Relaxed structures from a DFT study of F on O's site next to interstitial H in Si2N2O (Cmc21)

They can include metastable forms, forms that only their symmetry keeps from distorting, and reference structures, such as a clean host or a free molecule. Many lattices were held, and may come from another functional. Learned potentials proposed many of the starting structures, and made any amorphous part.

A supercell with the defect (1 F, 1 H, 32 N, 15 O and 32 Si atoms, charge -2), relaxed in r2SCAN:
81
Lattice="8.8847 5.501 0 4.4423 -8.2515 4.8559 4.4423 2.7505 -9.7118" pbc="T T T"
Si 7.354 -0.829 -7.29
Si 6.033 1.932 -7.294
Si 11.733 1.92 -7.297
Si 10.438 4.694 -7.274
O 4.458 1.593 -7.058
O 8.855 4.395 -7.061
N 6.968 0.686 -6.543
N 10.844 0.654 -6.544
N 6.399 3.438 -6.537
N 11.325 3.414 -6.534
N 15.297 3.439 -6.529
N 10.845 6.18 -6.507
Si 11.768 -1.967 -4.889
Si 5.999 -1.918 -4.863
Si 10.466 0.797 -4.873
Si 7.307 0.851 -4.857
Si 6.045 3.606 -4.869
Si 11.708 3.57 -4.862
Si 16.184 0.825 -4.846
Si 10.524 6.359 -4.8
O 13.298 3.851 -4.706
O 8.861 -4.372 -4.576
O 8.893 1.132 -4.624
O 13.317 -1.597 -4.497
N 6.376 -3.426 -4.095
N 11.261 -3.394 -4.055
N 6.902 -0.663 -4.112
N 10.822 -0.702 -4.112
N 15.808 -0.677 -4.085
N 11.379 2.049 -4.107
N 6.422 2.113 -4.132
N 10.746 4.779 -4.121
F 4.05 0.12 -2.758
Si 5.747 2.01 -2.497
Si 6.027 -3.584 -2.412
Si 11.715 -3.547 -2.435
Si 7.229 -0.764 -2.424
Si 10.425 -0.818 -2.443
Si 16.202 -0.83 -2.413
Si 11.75 1.928 -2.432
Si 10.453 4.714 -2.416
Si 3.409 1.675 -2.29
O 8.829 -1.05 -2.187
O 13.328 1.599 -2.182
O 8.876 4.323 -2.155
N 6.954 -4.824 -1.654
N 6.385 -2.07 -1.67
N 11.344 -2.049 -1.652
N 1.878 0.718 -1.693
N 6.771 0.729 -1.69
N 10.833 0.681 -1.678
N 11.355 3.42 -1.672
N 6.348 3.47 -1.658
H 3.988 1.536 -0.846
Si 7.365 -4.733 0.044
Si 6.018 -1.959 0.008
Si 2.858 -1.92 -0.011
Si 11.791 -1.894 0.006
Si 1.556 0.845 -0.042
Si 7.244 0.843 -0.044
Si 10.434 0.833 -0.013
Si 5.989 3.585 0.01
O 8.924 -4.265 0.2
O 13.362 -1.531 0.227
O 8.845 1.133 0.171
O 4.439 -1.654 0.257
N 1.957 -0.668 0.749
N 6.918 -0.68 0.741
N 7.105 -6.243 0.78
N 6.415 -3.464 0.751
N 11.422 -3.408 0.756
N 10.832 -0.667 0.757
N 6.396 2.088 0.777
N 11.359 2.069 0.758
Si 6.098 -3.668 2.435
Si 11.755 -3.584 2.444
Si 10.463 -0.815 2.428
O 4.483 -3.928 2.654
O 8.88 -1.114 2.655
N 7.072 -4.851 3.159
N 11.38 -2.056 3.187

A supercell with the defect (1 F, 1 H, 32 N, 15 O and 32 Si atoms, charge -2), relaxed in HSE06:
81
Lattice="8.8847 5.501 0 4.4423 -8.2515 4.8559 4.4423 2.7505 -9.7118" pbc="T T T"
Si 7.35 -0.827 -7.289
Si 6.034 1.934 -7.293
Si 11.733 1.922 -7.297
Si 10.442 4.695 -7.272
O 4.457 1.612 -7.067
O 8.858 4.409 -7.071
N 6.956 0.682 -6.539
N 10.855 0.651 -6.541
N 6.413 3.434 -6.532
N 11.318 3.411 -6.53
N 15.306 3.435 -6.524
N 10.856 6.176 -6.503
Si 11.77 -1.975 -4.892
Si 6.001 -1.92 -4.861
Si 7.307 0.848 -4.856
Si 10.47 0.793 -4.872
Si 6.048 3.603 -4.867
Si 11.708 3.568 -4.86
Si 16.182 0.822 -4.844
Si 10.526 6.357 -4.799
O 13.299 3.837 -4.712
O 8.86 -4.389 -4.58
O 8.894 1.113 -4.636
O 13.319 -1.61 -4.508
N 6.386 -3.423 -4.09
N 11.253 -3.393 -4.05
N 6.895 -0.661 -4.108
N 10.835 -0.702 -4.11
N 15.797 -0.675 -4.081
N 6.432 2.114 -4.126
N 11.369 2.051 -4.103
N 10.755 4.781 -4.118
F 4.04 0.137 -2.745
Si 5.747 2.009 -2.496
Si 6.029 -3.581 -2.41
Si 11.716 -3.546 -2.433
Si 7.231 -0.762 -2.424
Si 10.429 -0.819 -2.444
Si 16.199 -0.828 -2.412
Si 11.748 1.93 -2.431
Si 10.453 4.717 -2.415
Si 3.394 1.684 -2.287
O 8.832 -1.038 -2.2
O 13.328 1.618 -2.193
O 8.874 4.337 -2.166
N 6.398 -2.072 -1.666
N 1.878 0.718 -1.689
N 6.767 0.726 -1.687
N 10.845 0.676 -1.675
N 11.343 3.417 -1.668
N 6.357 3.465 -1.655
N 6.941 -4.828 -1.649
N 11.337 -2.053 -1.647
H 3.975 1.563 -0.843
Si 7.363 -4.735 0.046
Si 6.02 -1.96 0.008
Si 2.855 -1.922 -0.01
Si 11.791 -1.896 0.007
Si 1.557 0.842 -0.039
Si 7.244 0.84 -0.044
Si 10.436 0.83 -0.012
Si 5.992 3.582 0.01
O 8.925 -4.283 0.19
O 4.439 -1.67 0.245
O 13.363 -1.548 0.219
O 8.846 1.114 0.162
N 6.908 -0.677 0.744
N 7.098 -6.241 0.786
N 6.425 -3.46 0.754
N 11.412 -3.405 0.761
N 1.967 -0.665 0.753
N 10.844 -0.663 0.761
N 6.407 2.09 0.78
N 11.348 2.072 0.761
Si 6.097 -3.663 2.434
Si 11.752 -3.583 2.445
Si 10.466 -0.814 2.429
O 4.481 -3.909 2.642
O 8.881 -1.099 2.642
N 7.059 -4.855 3.158
N 11.369 -2.06 3.192

A supercell with the defect (1 F, 1 H, 32 N, 15 O and 32 Si atoms, charge -2), relaxed in PBEsol:
81
Lattice="8.8847 5.501 0 4.4423 -8.2515 4.8559 4.4423 2.7505 -9.7118" pbc="T T T"
Si 7.358 -0.837 -7.294
Si 6.028 1.922 -7.295
Si 11.737 1.913 -7.302
Si 10.432 4.688 -7.273
O 4.459 1.548 -7.039
O 8.852 4.359 -7.037
N 6.988 0.686 -6.552
N 10.828 0.651 -6.555
N 6.378 3.437 -6.543
N 11.338 3.413 -6.541
N 15.283 3.438 -6.538
N 10.827 6.183 -6.511
Si 11.783 -1.974 -4.899
Si 5.997 -1.916 -4.867
Si 10.466 0.796 -4.876
Si 7.315 0.855 -4.86
Si 6.041 3.608 -4.867
Si 11.712 3.574 -4.864
Si 16.188 0.826 -4.85
Si 10.518 6.366 -4.8
O 13.299 3.885 -4.691
O 8.861 -4.342 -4.556
O 8.898 1.16 -4.602
O 13.319 -1.558 -4.476
N 6.361 -3.432 -4.104
N 11.27 -3.396 -4.056
N 6.92 -0.667 -4.121
N 10.811 -0.714 -4.126
N 15.825 -0.684 -4.093
N 11.399 2.043 -4.116
N 6.408 2.106 -4.138
N 10.734 4.779 -4.128
F 4.045 0.123 -2.734
Si 10.421 -0.827 -2.451
Si 5.721 2.001 -2.502
Si 6.026 -3.593 -2.415
Si 11.715 -3.554 -2.432
Si 7.228 -0.766 -2.427
Si 16.207 -0.839 -2.415
Si 11.758 1.92 -2.435
Si 10.462 4.717 -2.416
Si 3.394 1.697 -2.296
O 8.826 -1.072 -2.169
O 13.331 1.561 -2.162
O 8.887 4.304 -2.132
N 6.975 -4.823 -1.662
N 6.368 -2.07 -1.68
N 11.355 -2.049 -1.656
N 1.876 0.735 -1.7
N 6.764 0.731 -1.698
N 10.821 0.68 -1.689
N 11.373 3.421 -1.681
N 6.337 3.465 -1.667
H 4.004 1.598 -0.828
Si 7.242 0.847 -0.051
Si 7.37 -4.728 0.042
Si 6.012 -1.953 0.003
Si 2.861 -1.917 -0.013
Si 11.794 -1.891 0.005
Si 1.553 0.849 -0.041
Si 10.427 0.835 -0.019
Si 5.984 3.586 0.005
O 8.924 -4.232 0.227
O 13.361 -1.499 0.247
O 8.841 1.165 0.178
O 4.438 -1.619 0.28
N 6.397 -3.467 0.739
N 1.939 -0.672 0.741
N 6.935 -0.683 0.73
N 10.813 -0.671 0.748
N 11.372 2.064 0.748
N 7.114 -6.242 0.781
N 11.442 -3.414 0.75
N 6.378 2.085 0.773
Si 6.092 -3.673 2.428
Si 11.764 -3.594 2.443
Si 10.459 -0.823 2.425
O 4.482 -3.965 2.668
O 8.879 -1.149 2.675
N 7.088 -4.854 3.139
N 11.396 -2.057 3.178

A supercell with the defect (1 F, 1 H, 32 N, 15 O and 32 Si atoms, charge -2), relaxed in RPBE:
81
Lattice="8.8847 5.501 0 4.4423 -8.2515 4.8559 4.4423 2.7505 -9.7118" pbc="T T T"
Si 7.364 -0.845 -7.295
Si 6.021 1.914 -7.297
Si 11.742 1.904 -7.304
Si 10.422 4.679 -7.276
O 4.459 1.494 -7.026
O 8.848 4.306 -7.022
N 7.013 0.692 -6.56
N 10.801 0.657 -6.563
N 6.345 3.444 -6.552
N 11.357 3.416 -6.553
N 15.262 3.441 -6.549
N 10.8 6.187 -6.519
Si 11.782 -1.958 -4.898
Si 5.995 -1.91 -4.872
Si 10.459 0.809 -4.877
Si 16.194 0.835 -4.852
Si 7.321 0.864 -4.861
Si 6.032 3.62 -4.869
Si 11.717 3.581 -4.87
Si 10.515 6.375 -4.8
O 13.3 3.927 -4.697
O 8.898 1.215 -4.582
O 8.861 -4.29 -4.544
O 13.317 -1.516 -4.47
N 6.386 2.106 -4.15
N 11.287 -3.394 -4.061
N 6.944 -0.672 -4.13
N 10.785 -0.712 -4.132
N 15.849 -0.687 -4.101
N 11.424 2.04 -4.125
N 15.221 2.064 -4.112
N 10.715 4.775 -4.136
F 4.064 0.098 -2.712
Si 10.415 -0.834 -2.45
Si 5.726 2.002 -2.504
Si 6.02 -3.604 -2.416
Si 11.718 -3.561 -2.433
Si 7.233 -0.776 -2.428
Si 16.213 -0.849 -2.416
Si 11.764 1.91 -2.436
Si 10.458 4.707 -2.417
Si 3.41 1.687 -2.284
O 8.826 -1.126 -2.15
O 13.331 1.507 -2.146
O 8.889 4.255 -2.12
N 7.002 -4.82 -1.671
N 6.343 -2.07 -1.687
N 11.382 -2.043 -1.665
N 1.854 0.737 -1.71
N 6.79 0.735 -1.707
N 10.794 0.686 -1.697
N 11.394 3.42 -1.686
N 6.323 3.476 -1.674
H 3.988 1.573 -0.832
Si 7.249 0.855 -0.051
Si 7.376 -4.721 0.042
Si 2.867 -1.908 -0.012
Si 6.007 -1.948 0.003
Si 11.802 -1.88 0.004
Si 10.422 0.845 -0.019
Si 1.547 0.858 -0.045
Si 5.98 3.597 0.003
O 8.922 -4.184 0.248
O 8.842 1.218 0.2
O 4.44 -1.57 0.299
O 13.363 -1.451 0.266
N 6.371 -3.474 0.732
N 11.467 -3.417 0.74
N 1.915 -0.675 0.733
N 6.962 -0.689 0.72
N 10.788 -0.676 0.738
N 11.397 2.06 0.74
N 7.139 -6.247 0.77
N 6.351 2.081 0.762
Si 6.085 -3.681 2.428
Si 11.775 -3.598 2.44
Si 10.454 -0.832 2.422
O 4.481 -4.014 2.688
O 8.88 -1.199 2.693
N 7.105 -4.845 3.137
N 11.423 -2.051 3.168
